V10Ru (C2/m)

This crystal was built from V10Fe (C2/m; itself a constructed crystal) by replacing Fe by Ru.

r2SCAN: meta-GGA DFT, gave the structure
HSE06: hybrid DFT, relaxed for itself
PBEsol: plane-wave DFT, relaxed for itself

Computing times, on virtual CPUs of a shared AMD EPYC server
Method | k-points | One run
r2SCAN | 8×8×6 | 1.8 min on 1 CPU
PBEsol | 8×8×6 | 79 s on 1 CPU
r2SCAN+rVV10 | 8×8×6 | 77 s on 1 CPU
HSE06 | 8×8×6 | 68 s on 12 CPUs
One run is the wall time to compute the 11-atom cell from scratch, at fixed geometry with those k-points, plus any analysis of its bands, orbitals and charges, which differs between methods.

r2SCAN: This metal's shear constants change too much with the k-mesh or smearing to give. HSE06 tends to make a metal's bands too wide and its moments too large, so a GGA is often nearer to measurement. The density of states is a broadened average over interpolated bands, and can be 20% or more from the value at the Fermi level itself.

The crystal is monoclinic (C2/m). Its primitive cell in POSCAR format:
V10Ru
1.0
6.1092 -2.1196 0.0399
6.1092 2.1196 0.0399
-3.2201 0 5.5836
V Ru
10 1
Direct
0.0917 0.0917 0.4521
0.9083 0.9083 0.5479
0.1831 0.1831 0.9104
0.8169 0.8169 0.0896
0.2766 0.2766 0.3684
0.7234 0.7234 0.6316
0.3638 0.3638 0.8182
0.6362 0.6362 0.1818
0.4526 0.4526 0.278
0.5474 0.5474 0.722
0 0 0

Formation energy (eV/atom): r2SCAN gives −0.149, HSE06 gives −0.185, PBEsol gives −0.133
Volume per atom (Å³): r2SCAN gives 13.20, HSE06 gives 12.99, PBEsol gives 12.91
Bulk modulus (GPa): r2SCAN gives 210, PBEsol gives 213
Density of states within 0.4 eV of E_F (states/eV per atom): r2SCAN gives 1.24, HSE06 gives 0.88, PBEsol gives 1.27
Shear modulus (GPa): PBEsol gives 51
Debye temperature from elasticity (K): PBEsol gives 383

It has no band gap in r2SCAN, and the states at the Fermi level are mainly V d. It has none in HSE06 either.

At 0 K, PBEsol finds no imaginary vibration at the zone centre.